Relaxed surfaces of BiSbTe3 (R3m)

Miller indices refer to the conventional cell with roughly a = 4.4 Å, c = 31.9 Å. A slab's termination, or an adsorbate's site, needn't be the most stable one. Unless it was free, the lattice is the bulk crystal's, which may come from another functional.

A (11-20) slab (4 Bi, 4 Sb and 12 Te atoms), relaxed in RPBE with the first 10 atoms held:
20
Lattice="7.5134 0 0 2.5045 10.417 0 0 0 20.9668" pbc="T T F"
Bi 3.757 0.053 9.399
Te 1.252 1.83 9.399
Te 6.261 4.725 9.399
Sb 3.757 6.412 9.399
Te 8.766 8.382 9.399
Bi 7.513 0.053 11.568
Te 5.009 1.83 11.568
Te 2.504 4.725 11.568
Sb 7.513 6.412 11.568
Te 5.009 8.382 11.568
Te 4.902 1.543 7.094
Te 2.562 4.872 7.279
Bi 7.445 0.041 7.41
Te 4.977 8.361 7.449
Sb 7.618 6.365 7.467
Sb 3.861 6.365 13.5
Te 8.734 8.361 13.518
Bi 3.688 0.041 13.557
Te 6.318 4.872 13.687
Te 1.145 1.543 13.873

A (11-20) slab with H added as an adsorbate (4 Bi, 1 H, 4 Sb and 12 Te atoms), relaxed in RPBE with the first 10 atoms held:
21
Lattice="7.5134 0 0 2.5045 10.417 0 0 0 20.9668" pbc="T T F"
Te 4.902 1.543 5.844
Te 2.562 4.872 6.029
Bi 7.445 0.041 6.16
Sb 7.618 6.365 6.217
Te 4.977 8.361 6.199
Bi 3.757 0.053 8.149
Te 1.252 1.83 8.149
Te 6.261 4.725 8.149
Sb 3.757 6.412 8.149
Te 8.766 8.382 8.149
Te 4.974 2.036 10.384
Bi 0.085 0.294 10.78
Te 5.14 8.705 10.78
Bi 3.668 0.441 12.49
Te 1.195 2.222 12.648
Sb 8.339 6.952 13.537
Te 9.117 9.703 13.652
Te 3.227 5.823 14.538
Sb 4.639 8.205 15.099
Te 6.948 6.806 16.006
H 4.085 8.366 16.738

A (11-20) slab with H added as an adsorbate (4 Bi, 1 H, 4 Sb and 12 Te atoms), relaxed in RPBE with the first 10 atoms held:
21
Lattice="7.5134 0 0 2.5045 10.417 0 0 0 20.9668" pbc="T T F"
Te 4.902 1.543 5.844
Te 2.562 4.872 6.029
Bi 7.445 0.041 6.16
Sb 7.618 6.365 6.217
Te 4.977 8.361 6.199
Bi 3.757 0.053 8.149
Te 1.252 1.83 8.149
Te 6.261 4.725 8.149
Sb 3.757 6.412 8.149
Te 8.766 8.382 8.149
Te 5.023 2.085 10.306
Bi 0.12 0.324 10.784
Te 5.173 8.759 10.813
Bi 3.716 0.549 12.446
Te 1.225 2.308 12.59
Te 9.116 9.877 13.762
Sb 8.198 7.174 14.027
H 5.128 8.763 14.126
Te 3.121 6.045 14.919
Sb 4.423 8.44 15.69
Te 6.871 7.25 16.541
